Relaxed surfaces of CuAl2In2F15 (R-3c)

Miller indices refer to the conventional cell with roughly a = 4.9 Å, c = 67.2 Å. A slab's termination, or an adsorbate's site, needn't be the most stable one. Unless it was free, the lattice is the bulk crystal's, which may come from another functional.

A (11-20) slab (20 Al, 10 Cu, 150 F and 20 In atoms, net moment 12 μB), relaxed in r2SCAN+rVV10:
200
Lattice="8.4632 0 0 2.8211 22.556 0 0 0 26.0941" pbc="T T F"
F 6.255 2.328 6.318
F 7.85 8.95 6.318
F 5.415 12.865 6.777
F 3.048 20.969 6.777
F 6.165 16.083 6.96
F 2.298 17.751 6.96
F 2.631 4.177 7.196
F 3.011 7.101 7.196
F 8.666 12.074 7.328
F 8.26 21.76 7.328
F 2.712 12.303 7.455
F 5.751 21.531 7.455
F 8.621 3.73 7.588
F 5.484 7.548 7.588
F 8.463 16.917 7.807
In 7.114 2.339 8.029
In 6.991 8.939 8.029
Cu 4.205 0.072 8.143
Cu 1.437 11.206 8.143
In 4.306 13.546 8.189
In 4.157 20.288 8.189
Al 7.075 15.87 8.325
Al 9.851 17.964 8.325
Al 1.539 4.588 8.378
Al 4.103 6.69 8.378
F 5.439 1.229 8.804
F 8.666 10.049 8.804
F 2.909 1.135 8.867
F 2.734 10.143 8.867
F 8.277 14.71 8.866
F 8.649 19.124 8.866
F 8.437 1.082 8.988
F 5.668 10.196 8.988
F 5.817 14.737 9.028
F 2.646 19.097 9.028
F 5.318 5.57 9.068
F 8.787 5.708 9.068
F 3.02 14.884 9.066
F 5.443 18.95 9.066
F 2.821 5.639 9.174
F 1.5 3.429 9.688
F 6.799 3.563 9.664
F 7.306 7.715 9.664
F 4.142 7.849 9.688
F 10.139 16.883 9.693
F 6.787 16.951 9.693
F 6.981 12.328 9.804
F 9.932 12.396 9.824
F 6.995 21.438 9.824
F 9.945 21.506 9.804
F 4.325 12.335 9.877
F 4.139 21.499 9.877
F 4.319 3.522 10.017
F 1.323 7.756 10.017
F 4.232 16.917 10.095
Cu 8.433 0.026 10.573
Al 5.636 4.597 10.586
Al 8.47 6.681 10.586
Cu 5.672 11.252 10.573
In 8.482 13.54 10.598
Al 2.857 15.872 10.614
Al 5.606 17.962 10.614
In 8.444 20.294 10.598
In 2.867 2.218 10.663
In 2.775 9.06 10.663
F 7.053 5.639 11.03
F 9.997 14.837 11.201
F 6.93 18.997 11.201
F 7.122 1.139 11.314
F 6.983 10.139 11.314
F 1.274 1.114 11.374
F 4.368 10.164 11.374
F 4.043 14.801 11.411
F 4.42 19.033 11.411
F 4.341 1.071 11.517
F 1.301 10.207 11.517
F 1.129 5.639 11.563
F 4.513 5.639 11.563
F 7.209 14.857 11.57
F 9.718 18.977 11.57
F 5.821 3.559 12.037
F 8.284 7.719 12.037
F 5.695 12.353 12.104
F 2.584 16.908 12.095
F 5.879 16.926 12.095
F 2.769 21.481 12.104
F 2.616 3.569 12.22
F 3.027 7.709 12.22
F 2.744 12.353 12.279
F 5.719 21.481 12.279
F 8.573 3.549 12.446
F 5.532 7.729 12.446
F 8.552 12.44 12.39
F 8.375 21.394 12.39
F 8.463 16.917 12.524
Cu 4.232 0 13.047
Cu 1.411 11.278 13.047
In 4.26 13.542 13.037
Al 7.055 15.905 13.04
Al 9.871 17.929 13.04
In 4.204 20.292 13.037
In 7.081 2.264 13.057
Al 1.413 4.627 13.055
Al 4.229 6.651 13.055
In 7.025 9.014 13.057
F 2.821 5.639 13.57
F 5.752 14.827 13.648
F 2.711 19.007 13.648
F 2.909 1.162 13.704
F 2.733 10.116 13.704
F 5.565 1.075 13.815
F 8.54 10.203 13.815
F 8.258 14.847 13.874
F 8.669 18.987 13.874
F 8.516 1.075 13.99
F 5.405 5.63 13.999
F 8.7 5.648 13.999
F 5.59 10.203 13.99
F 3 14.837 14.057
F 5.463 18.997 14.057
F 1.567 3.579 14.525
F 4.075 7.699 14.525
F 6.772 16.917 14.531
F 10.155 16.917 14.531
F 9.983 12.349 14.577
F 6.943 21.485 14.577
F 6.864 3.523 14.683
F 7.241 7.755 14.683
F 6.916 12.392 14.72
F 10.011 21.442 14.72
F 4.301 12.417 14.78
F 4.162 21.417 14.78
F 4.355 3.559 14.893
F 1.288 7.719 14.893
F 4.232 16.917 15.064
In 8.509 13.497 15.431
In 8.418 20.338 15.431
In 2.84 2.262 15.496
Al 5.678 4.594 15.48
Al 8.428 6.684 15.48
In 2.802 9.016 15.496
Cu 5.612 11.304 15.521
Al 2.815 15.875 15.508
Al 5.649 17.959 15.508
Cu 2.851 22.53 15.521
F 7.053 5.639 15.999
F 9.961 14.8 16.077
F 6.965 19.034 16.077
F 7.146 1.057 16.217
F 6.96 10.221 16.217
F 1.339 1.05 16.29
F 4.289 1.118 16.271
F 1.353 10.16 16.271
F 4.303 10.228 16.29
F 4.497 5.605 16.401
F 1.145 5.673 16.401
F 7.142 14.707 16.406
F 3.978 14.841 16.43
F 4.485 18.993 16.43
F 9.784 19.127 16.406
F 8.463 16.917 16.92
F 5.841 3.606 17.028
F 8.264 7.672 17.028
F 2.497 16.848 17.027
F 5.966 16.986 17.027
F 8.639 3.459 17.066
F 5.467 7.819 17.066
F 5.616 12.36 17.106
F 2.847 21.474 17.106
F 2.635 3.432 17.228
F 3.007 7.846 17.228
F 8.551 12.413 17.228
F 8.376 21.421 17.228
F 2.618 12.507 17.29
F 5.845 21.327 17.29
Al 7.181 15.866 17.716
Al 9.745 17.968 17.716
Al 1.433 4.592 17.769
Al 4.209 6.686 17.769
In 7.127 2.268 17.905
In 6.978 9.01 17.905
Cu 9.848 11.35 17.951
Cu 7.079 22.484 17.951
In 4.293 13.617 18.065
In 4.17 20.217 18.065
F 2.821 5.639 18.287
F 5.8 15.008 18.506
F 2.663 18.826 18.506
F 5.534 1.025 18.639
F 8.572 10.253 18.639
F 3.024 0.796 18.766
F 2.618 10.482 18.766
F 8.273 15.455 18.898
F 8.653 18.379 18.898
F 8.986 4.805 19.134
F 5.119 6.473 19.134
F 8.236 1.587 19.317
F 5.869 9.691 19.317
F 3.434 13.606 19.777
F 5.029 20.228 19.777

A (0001) slab (8 Al, 4 Cu, 60 F and 8 In atoms, net moment 4 μB), relaxed in r2SCAN+rVV10:
80
Lattice="4.8862 0 0 0 8.4632 0 0 0 36.896" pbc="T T F"
F 1.085 1.956 7.949
F 1.628 7.883 8.023
Cu 0.202 0.443 8.246
F 3.726 1.51 8.363
F 4.147 7.41 8.372
F 3.569 4.715 8.579
F 1.166 4.953 8.622
In 4.862 3.324 9.379
In 2.446 6.44 9.422
F 0.935 1.698 10.48
F 2.819 8.426 10.503
F 3.279 2.619 10.592
F 0.837 6.702 10.738
F 0.69 4.24 11.049
F 3.457 5.64 10.981
Al 2.39 1.384 11.58
Al 0.066 5.615 11.984
F 1.386 0.306 12.64
F 3.855 1.072 12.623
F 1.998 2.809 12.744
F 1.57 5.442 12.947
F 4.361 7.041 12.853
F 4.014 4.439 12.991
Al 4.858 0.061 13.752
Al 2.472 4.158 13.877
F 0.596 1.389 14.768
F 0.852 7.362 14.84
F 3.43 8.385 14.846
F 3.229 2.934 14.943
F 0.996 4.079 14.9
F 3.087 5.471 14.992
In 2.445 7.071 16.119
In 0.003 2.798 16.169
F 1.666 0.132 17.309
F 1.506 5.654 17.328
F 4.124 6.959 17.338
F 3.976 1.368 17.36
F 1.713 2.744 17.351
F 4.123 4.305 17.373
Cu 2.443 1.411 18.448
Cu 0 5.642 18.448
F 3.173 0.077 19.545
F 0.911 1.453 19.536
F 0.763 6.979 19.523
F 3.22 2.689 19.587
F 0.762 4.325 19.558
F 3.381 5.631 19.569
In 4.883 0.023 20.727
In 2.441 4.213 20.777
F 1.799 5.813 21.904
F 3.891 7.205 21.996
F 1.657 8.35 21.953
F 4.29 1.432 22.128
F 1.456 2.899 22.05
F 4.034 3.922 22.056
Al 2.414 7.127 23.019
Al 0.028 2.76 23.144
F 3.316 5.842 23.949
F 0.872 6.846 23.905
F 0.525 4.243 24.043
F 2.888 0.013 24.152
F 1.031 1.749 24.273
F 3.501 2.515 24.256
Al 4.82 5.669 24.912
Al 2.496 1.437 25.316
F 4.197 7.045 25.847
F 1.429 5.644 25.915
F 4.049 4.583 26.158
F 1.608 0.202 26.304
F 3.951 1.123 26.416
F 2.067 2.858 26.393
In 2.44 4.844 27.474
In 0.024 7.96 27.517
F 3.72 6.332 28.274
F 1.317 6.569 28.317
F 1.16 1.311 28.533
F 0.739 3.874 28.524
Cu 4.684 2.378 28.65
F 3.801 0.865 28.947
F 3.259 3.402 28.873

A (0 1 -1 20) slab (16 Al, 8 Cu, 120 F and 16 In atoms, net moment 8 μB), relaxed in r2SCAN+rVV10:
160
Lattice="4.8862 0 0 0 36.1194 0 0 0 24.5677" pbc="T T F"
F 0.76 8.706 6.88
F 3.499 12.361 6.943
F 4.126 26.766 6.88
F 1.388 30.421 6.943
F 1.36 1.325 7.05
F 3.924 5.189 7.103
F 3.526 19.385 7.05
F 0.962 23.248 7.103
F 1.274 15.616 7.366
F 3.612 33.676 7.366
F 0.811 17.942 8.238
F 4.075 36.002 8.238
Al 0.047 8.977 8.338
In 4.813 12.697 8.314
F 4.087 14.707 8.329
Cu 0.022 16.307 8.325
Al 4.839 27.037 8.338
In 0.073 30.757 8.314
F 0.799 32.767 8.329
Cu 4.864 34.366 8.325
In 0.059 1.819 8.389
F 0.584 10.724 8.367
In 4.827 19.879 8.389
F 4.302 28.784 8.367
F 0.578 3.819 8.471
Al 4.783 5.49 8.487
F 4.384 7.244 8.481
F 4.308 21.879 8.471
Al 0.104 23.55 8.487
F 0.502 25.304 8.481
F 3.369 9.506 8.99
F 1.517 27.565 8.99
F 1.656 13.304 9.248
F 3.488 17.051 9.181
F 3.23 31.364 9.248
F 1.398 35.11 9.181
F 1.462 5.922 9.273
F 3.424 23.982 9.273
F 3.249 2.386 9.418
F 1.637 20.446 9.418
F 3.807 5.165 9.922
F 0.85 8.73 9.885
F 1.079 23.225 9.922
F 4.036 26.79 9.885
F 3.915 12.271 10.148
F 0.971 30.331 10.148
F 0.979 1.587 10.219
F 0.857 15.937 10.168
F 3.907 19.647 10.219
F 4.029 33.997 10.168
F 1.877 3.902 10.937
Al 2.343 5.659 10.861
F 3.009 7.346 10.87
In 2.522 9.353 10.921
F 1.669 11.247 10.927
F 3.009 21.962 10.937
Al 2.543 23.719 10.861
F 1.878 25.406 10.87
In 2.364 27.413 10.921
F 3.218 29.307 10.927
Cu 2.393 12.975 10.977
In 2.538 16.616 11.029
Cu 2.494 31.035 10.977
In 2.349 34.676 11.029
F 3.06 0.505 11.08
Al 2.448 2.188 11.06
F 3.233 14.648 11.065
F 1.826 18.565 11.08
Al 2.438 20.247 11.06
F 1.654 32.707 11.065
F 0.862 6.215 11.673
F 4.025 24.275 11.673
F 0.87 13.654 11.826
F 4.016 31.713 11.826
F 4.207 10.047 11.882
F 0.679 28.107 11.882
F 3.946 2.66 11.958
F 0.94 20.72 11.958
F 4.161 17.26 12.127
F 0.725 35.32 12.127
F 3.168 5.403 12.44
F 1.718 23.463 12.44
F 1.503 1.944 12.61
F 3.383 20.003 12.61
F 1.573 9.01 12.742
F 3.122 12.616 12.685
F 3.313 27.069 12.742
F 1.764 30.676 12.685
F 1.582 16.449 12.894
F 3.305 34.508 12.894
Al 0.005 2.416 13.507
F 0.617 4.099 13.487
In 4.792 6.047 13.538
F 4.097 8.016 13.502
Al 4.881 20.476 13.507
F 4.269 22.158 13.487
In 0.094 24.107 13.538
F 0.789 26.075 13.502
F 4.321 0.701 13.631
Cu 0.051 9.688 13.591
F 0.775 11.417 13.641
In 4.807 13.31 13.647
F 0.566 18.761 13.631
Cu 4.836 27.748 13.591
F 4.112 29.476 13.641
In 0.079 31.37 13.647
F 4.321 15.317 13.697
Al 0.1 17.004 13.707
F 0.566 33.377 13.697
Al 4.786 35.064 13.707
F 3.422 3.016 14.349
F 1.464 21.076 14.349
F 1.586 6.727 14.399
F 3.414 10.392 14.42
F 3.301 24.786 14.399
F 1.472 28.452 14.42
F 3.522 17.498 14.646
F 1.364 35.558 14.646
F 1.593 13.933 14.683
F 3.293 31.993 14.683
F 0.806 2.218 15.15
F 4.08 20.277 15.15
F 0.787 9.359 15.319
F 0.981 16.741 15.295
F 4.1 27.419 15.319
F 3.906 34.801 15.295
F 3.842 5.613 15.386
F 1.045 23.672 15.386
F 3.96 13.158 15.578
F 0.926 31.217 15.578
F 3.021 0.785 16.097
F 2.945 15.419 16.087
Al 2.547 17.173 16.08
F 1.865 18.844 16.097
F 1.941 33.479 16.087
Al 2.34 35.233 16.08
In 2.502 2.784 16.179
Cu 2.421 6.357 16.243
F 3.242 7.956 16.238
F 1.859 11.939 16.201
Al 2.396 13.686 16.23
In 2.384 20.844 16.179
Cu 2.465 24.417 16.243
F 1.644 26.016 16.238
F 3.028 29.999 16.201
Al 2.491 31.746 16.23
F 1.632 4.722 16.33
In 2.516 9.966 16.254
F 3.254 22.781 16.33
In 2.37 28.026 16.254
F 1.169 7.047 17.202
F 3.717 25.107 17.202
F 3.803 3.279 17.517
F 3.405 17.475 17.465
F 1.083 21.338 17.517
F 1.481 35.534 17.465
F 3.831 10.302 17.625
F 1.056 28.362 17.625
F 1.683 13.958 17.688
F 3.203 32.017 17.688

A (1 0 -1 10) slab (12 Al, 6 Cu, 90 F and 12 In atoms, net moment 12 μB), relaxed in r2SCAN+rVV10:
120
Lattice="4.8862 0 0 0 26.6033 0 0 0 25.1035" pbc="T T F"
F 0.627 22.165 7.089
F 1.723 9.346 7.23
F 1.727 3.407 7.306
F 2.019 14.702 7.357
F 1.155 17.737 7.886
F 3.312 7.334 8.144
F 3.266 23.148 8.114
F 3.746 20.469 8.245
F 4.034 9.951 8.38
F 3.519 12.888 8.367
F 3.842 26.101 8.384
F 3.806 4.445 8.48
F 3.423 1.925 8.602
F 3.655 17.766 8.621
F 4.189 15.395 8.67
Cu 4.723 22.025 8.687
Cu 2.48 8.945 8.81
Al 2.338 3.426 8.868
Al 2.632 14.442 8.909
F 1.28 26.475 8.922
In 4.748 6.182 9.014
In 2.273 19.201 9.02
In 2.409 24.724 9.026
Al 4.72 0.903 9.148
In 0.065 11.644 9.08
Al 0.196 16.874 9.2
F 1.497 4.99 9.326
F 0.977 7.859 9.299
F 0.66 23.718 9.256
F 0.908 2.27 9.381
F 1.203 13.303 9.351
F 1.268 21.008 9.373
F 1.729 10.53 9.524
F 1.665 15.887 9.588
F 0.726 18.39 10.097
F 3.97 21.937 10.492
F 2.84 3.32 10.644
F 3.173 8.511 10.589
F 3.185 14.058 10.623
F 4.237 0.534 10.748
F 4.134 5.855 10.909
F 4.049 11.362 10.911
F 4.35 16.561 10.872
F 3.269 24.63 10.856
F 3.072 19.217 10.992
F 0.746 9.452 11.925
F 1.492 12.036 11.948
F 1.606 22.789 11.873
F 1.579 1.615 11.98
F 1.369 6.615 12.004
F 0.999 25.391 11.955
F 0.877 4.152 12.097
F 0.864 14.928 12.078
F 1.575 17.442 12.274
F 1.025 19.896 12.297
In 4.831 21.632 12.319
Al 2.382 3.188 12.418
In 2.401 8.345 12.523
Al 0.054 16.469 12.542
Al 4.832 5.647 12.562
Cu 0 11.058 12.552
In 2.486 13.771 12.58
Cu 2.443 24.36 12.552
Al 2.504 18.928 12.685
In 0.055 0.484 12.784
F 3.861 2.22 12.807
F 3.311 4.674 12.83
F 4.022 7.188 13.026
F 4.009 17.964 13.006
F 3.517 15.501 13.099
F 3.307 20.501 13.124
F 3.887 23.328 13.149
F 3.394 10.08 13.156
F 4.141 12.664 13.179
F 3.28 25.93 13.231
F 1.814 2.899 14.112
F 0.536 5.555 14.232
F 0.837 10.754 14.192
F 0.752 16.261 14.194
F 1.617 24.089 14.247
F 0.649 21.582 14.355
F 1.701 8.058 14.481
F 1.713 13.606 14.515
F 2.047 18.796 14.459
F 0.916 0.179 14.611
F 4.16 3.726 15.007
F 3.221 6.229 15.516
F 3.158 11.586 15.579
F 3.618 1.108 15.731
F 3.979 19.846 15.722
F 3.683 8.813 15.752
F 3.909 14.257 15.804
F 3.389 17.126 15.778
F 4.226 25.002 15.847
Al 4.69 5.242 15.904
In 4.821 10.472 16.024
Al 0.166 21.213 15.956
In 2.614 2.915 16.084
In 0.138 15.934 16.09
In 2.478 23.995 16.078
Al 2.255 7.674 16.194
Al 2.549 18.69 16.236
F 3.606 22.245 16.181
Cu 2.406 13.171 16.293
Cu 0.164 0.091 16.416
F 0.697 6.721 16.434
F 1.231 4.35 16.483
F 1.464 20.191 16.502
F 1.08 17.671 16.623
F 1.367 9.228 16.736
F 0.853 12.165 16.724
F 1.044 22.618 16.72
F 1.14 1.647 16.858
F 1.574 14.782 16.959
F 1.621 25.572 16.99
F 3.731 4.379 17.217
F 2.867 7.414 17.747
F 3.159 18.709 17.798
F 3.163 12.77 17.873
F 4.259 26.554 18.015

A (10-14) slab (12 Al, 6 Cu, 90 F and 12 In atoms, net moment 12 μB), relaxed in r2SCAN+rVV10 with the first 40 atoms held:
120
Lattice="4.8862 0 0 0 23.251 0 0 0 26.0855" pbc="T T F"
F 1.452 5.457 11.275
F 3.434 17.083 11.275
F 3.399 3.357 11.436
Al 0 4.399 11.429
F 1.487 14.983 11.436
Al 0 16.024 11.429
F 4.112 10.326 11.506
F 0.774 21.951 11.506
F 0.745 8.179 12.026
F 4.141 19.805 12.026
F 1.81 1.379 12.082
F 3.076 13.004 12.082
In 2.443 6.997 12.233
In 2.443 18.622 12.233
F 4.067 5.723 12.338
F 0.819 17.349 12.338
F 1.52 10.639 12.758
F 3.367 22.264 12.758
F 0.531 3.759 13.043
Cu 0 9.572 13.043
F 4.355 15.385 13.043
Cu 0 21.197 13.043
F 3.367 8.505 13.327
F 1.52 20.13 13.327
F 4.067 1.795 13.747
F 0.819 13.42 13.747
In 2.443 0.522 13.853
In 2.443 12.147 13.853
F 1.81 6.14 14.003
F 3.076 17.765 14.003
F 4.141 10.964 14.06
F 0.745 22.59 14.06
F 3.399 4.161 14.649
F 0.774 8.818 14.579
F 1.487 15.786 14.649
F 4.112 20.443 14.579
Al 0 3.119 14.657
Al 0 14.745 14.657
F 1.452 2.061 14.81
F 3.434 13.686 14.81
F 2.219 2.87 6.261
F 2.667 14.495 6.261
F 4.185 4.648 7.165
F 0.701 16.273 7.165
Al 2.821 3.67 7.537
F 1.045 8.069 7.535
Al 2.065 15.296 7.537
F 3.841 19.694 7.535
F 4.199 0.2 7.992
F 3.232 7.084 7.978
F 0.687 11.825 7.992
F 1.654 18.709 7.978
F 1.73 4.892 8.061
F 3.157 16.517 8.061
In 0.179 6.291 8.276
In 4.708 17.917 8.276
F 3.683 9.65 8.538
F 1.203 21.276 8.538
F 3.091 2.798 8.972
Cu 2.362 8.433 9.008
F 1.795 14.424 8.972
Cu 2.524 20.058 9.008
F 1.678 0.833 9.602
In 4.799 11.114 9.639
F 3.209 12.459 9.602
In 0.088 22.739 9.639
F 4.308 5.092 9.834
F 1.146 7.238 9.787
F 0.578 16.718 9.834
F 3.74 18.864 9.787
F 1.52 9.789 9.925
F 3.367 21.415 9.925
F 1.003 3.151 10.529
F 3.379 7.883 10.525
F 3.883 14.777 10.529
F 1.507 19.508 10.525
Al 2.488 2.046 10.588
Al 2.398 13.671 10.588
F 3.938 1.018 10.725
F 0.948 12.643 10.725
F 3.938 6.5 15.36
F 0.948 18.126 15.36
Al 2.488 5.472 15.497
Al 2.398 17.098 15.497
F 1.003 4.367 15.557
F 1.507 11.261 15.561
F 3.883 15.992 15.557
F 3.379 22.886 15.561
F 3.367 9.354 16.16
F 1.52 20.98 16.16
F 1.146 0.28 16.299
F 4.308 2.426 16.252
F 3.74 11.905 16.299
F 0.578 14.051 16.252
In 0.088 8.03 16.446
In 4.799 19.655 16.446
F 1.678 6.685 16.483
F 3.209 18.31 16.483
F 3.091 4.72 17.113
Cu 2.524 10.711 17.077
F 1.795 16.346 17.113
Cu 2.362 22.336 17.077
F 1.203 9.493 17.548
F 3.683 21.119 17.548
In 0.179 1.227 17.809
In 4.708 12.852 17.809
F 1.73 2.626 18.025
F 3.157 14.252 18.025
F 3.232 0.434 18.107
F 4.199 7.318 18.093
F 1.654 12.06 18.107
F 0.687 18.944 18.093
Al 2.821 3.848 18.548
Al 2.065 15.473 18.548
F 3.841 11.075 18.551
F 1.045 22.7 18.551
F 4.185 2.87 18.921
F 0.701 14.496 18.921
F 2.219 4.649 19.825
F 2.667 16.274 19.825

A (1 0 -1 10) slab (20 Al, 10 Cu, 150 F and 20 In atoms, net moment 19.6 μB), relaxed in r2SCAN+rVV10 with the first 74 atoms held:
200
Lattice="4.8862 0 0 0 26.6033 0 0 0 32.2791" pbc="T T F"
Al 0 5.639 12.613
Al 2.443 18.941 12.613
F 3.399 4.651 12.942
F 3.93 17.953 12.942
F 3.895 2.216 12.963
F 3.434 15.517 12.963
F 4.067 7.18 13.07
F 4.141 12.696 13.089
F 3.263 20.481 13.07
F 3.188 25.998 13.089
F 3.367 10.131 13.152
F 3.963 23.432 13.152
F 1.81 2.968 14.167
F 0.774 10.815 14.246
F 0.633 16.27 14.167
F 1.669 24.117 14.246
F 0.531 5.529 14.346
F 1.912 18.831 14.346
F 0.774 0.243 14.445
F 1.669 13.545 14.445
F 1.81 8.09 14.525
F 0.633 21.391 14.525
F 3.367 0.927 15.54
F 3.963 14.229 15.54
F 4.067 3.878 15.622
F 3.188 11.663 15.602
F 3.263 17.18 15.622
F 4.141 24.965 15.602
F 3.399 6.407 15.75
F 3.895 8.842 15.728
F 3.93 19.709 15.75
F 3.434 22.144 15.728
Cu 0 0 16.14
In 2.443 2.699 16.115
Al 0 5.419 16.078
Cu 2.443 13.302 16.14
In 0 16.001 16.115
Al 2.443 18.72 16.078
Al 2.443 7.883 16.201
In 0 10.602 16.164
Al 0 21.185 16.201
In 2.443 23.904 16.164
F 0.956 6.895 16.53
F 1.487 20.196 16.53
F 1.452 4.459 16.551
F 0.991 17.761 16.551
F 0.745 1.638 16.677
F 1.624 9.423 16.657
F 0.924 12.374 16.739
F 1.698 14.94 16.677
F 0.819 22.725 16.657
F 1.52 25.676 16.739
F 4.253 5.212 17.755
F 3.218 13.059 17.834
F 3.076 18.514 17.755
F 4.112 26.36 17.834
F 2.974 7.773 17.933
F 4.355 21.074 17.933
F 3.218 2.487 18.033
F 4.112 15.788 18.033
F 4.253 10.333 18.112
F 3.076 23.635 18.112
F 0.924 3.171 19.128
F 1.52 16.473 19.128
F 1.698 0.605 19.19
F 1.624 6.122 19.21
F 0.745 13.907 19.19
F 0.819 19.423 19.21
F 0.956 8.651 19.337
F 1.452 11.086 19.316
F 1.487 21.952 19.337
F 0.991 24.388 19.316
Al 2.443 7.662 19.666
Al 0 20.964 19.666
F 0.617 22.264 7.162
F 1.721 9.304 7.252
F 2.024 14.66 7.287
F 1.701 3.501 7.353
F 1.168 17.724 7.825
F 3.325 7.315 8.177
F 3.264 23.106 8.207
F 3.525 12.859 8.313
F 3.83 20.456 8.303
F 3.808 26.12 8.321
F 4.042 9.93 8.379
F 3.44 1.976 8.527
F 3.814 4.466 8.535
F 3.656 17.75 8.535
F 4.193 15.38 8.599
Cu 2.495 8.937 8.831
Al 2.641 14.434 8.842
Cu 4.763 22.025 8.782
F 1.261 26.478 8.837
Al 2.346 3.453 8.902
Al 4.721 0.919 9.035
In 2.287 19.191 8.974
In 2.4 24.716 9.016
In 4.766 6.194 9.07
In 0.066 11.639 9.071
Al 0.197 16.871 9.137
F 1.209 13.29 9.306
F 1.368 21.035 9.338
F 0.648 23.762 9.334
F 0.935 2.255 9.378
F 1.506 4.986 9.43
F 0.999 7.856 9.361
F 1.73 10.514 9.534
F 1.667 15.867 9.518
F 0.713 18.389 10.021
F 3.195 14.027 10.547
F 4.173 0.595 10.631
F 3.207 8.48 10.605
F 4.108 21.923 10.618
F 2.889 3.295 10.692
F 4.35 16.549 10.798
F 4.072 11.302 10.898
F 3.05 19.177 10.933
F 3.248 24.647 10.856
F 4.177 5.824 10.972
F 1.499 12.005 11.927
F 0.965 25.35 11.875
F 1.607 1.631 12.023
F 0.749 9.423 12.006
F 0.818 14.914 12.05
F 1.668 22.763 11.969
F 1.429 6.6 12.1
F 0.943 4.159 12.155
F 1.512 17.441 12.221
F 0.991 19.908 12.183
Al 2.436 3.186 12.473
In 2.454 8.365 12.547
In 2.461 13.773 12.494
Al 0.004 16.477 12.498
In 4.865 21.642 12.53
In 0.001 0.45 12.588
Cu 0.001 11.063 12.569
Cu 2.444 24.353 12.558
Cu 2.443 2.251 19.722
In 0.021 4.962 19.75
Cu 4.886 15.54 19.71
In 2.432 18.238 19.732
In 4.885 26.154 19.691
Al 4.882 10.126 19.781
In 2.425 12.83 19.786
Al 2.45 23.417 19.806
F 3.895 6.695 20.096
F 3.374 9.162 20.059
F 3.943 22.444 20.125
F 4.068 11.689 20.229
F 3.457 20.003 20.179
F 3.219 3.841 20.31
F 4.137 17.18 20.273
F 3.279 24.972 20.256
F 3.921 1.253 20.404
F 3.387 14.599 20.352
F 1.836 7.426 21.346
F 0.709 20.779 21.307
F 1.638 1.957 21.423
F 0.815 15.301 21.382
F 0.537 10.054 21.481
F 1.998 23.308 21.587
F 0.713 26.008 21.648
F 0.778 4.681 21.661
F 1.691 12.576 21.732
F 1.679 18.124 21.674
F 4.173 8.214 22.258
F 3.156 16.09 22.745
F 3.219 10.736 22.761
F 3.38 21.617 22.849
F 4.238 2.842 22.945
F 3.518 5.568 22.941
F 3.887 18.747 22.918
F 3.951 24.348 22.901
F 3.677 13.314 22.974
Al 4.689 9.732 23.142
In 4.82 14.965 23.208
In 0.12 20.409 23.209
Al 0.165 25.685 23.244
In 2.486 1.887 23.263
In 2.6 7.413 23.305
F 3.625 0.125 23.442
Al 2.245 12.169 23.437
Cu 2.391 17.666 23.448
Al 2.54 23.15 23.377
Cu 0.124 4.578 23.498
F 1.23 8.853 23.744
F 0.693 11.223 23.68
F 1.072 22.138 23.744
F 1.446 24.627 23.752
F 0.844 16.673 23.9
F 1.078 0.483 23.958
F 1.056 6.147 23.976
F 1.361 13.744 23.966
F 1.622 3.497 24.072
F 1.561 19.288 24.102
F 3.718 8.88 24.454
F 3.186 23.102 24.926
F 2.862 11.943 24.992
F 3.166 17.299 25.027
F 4.269 4.339 25.117
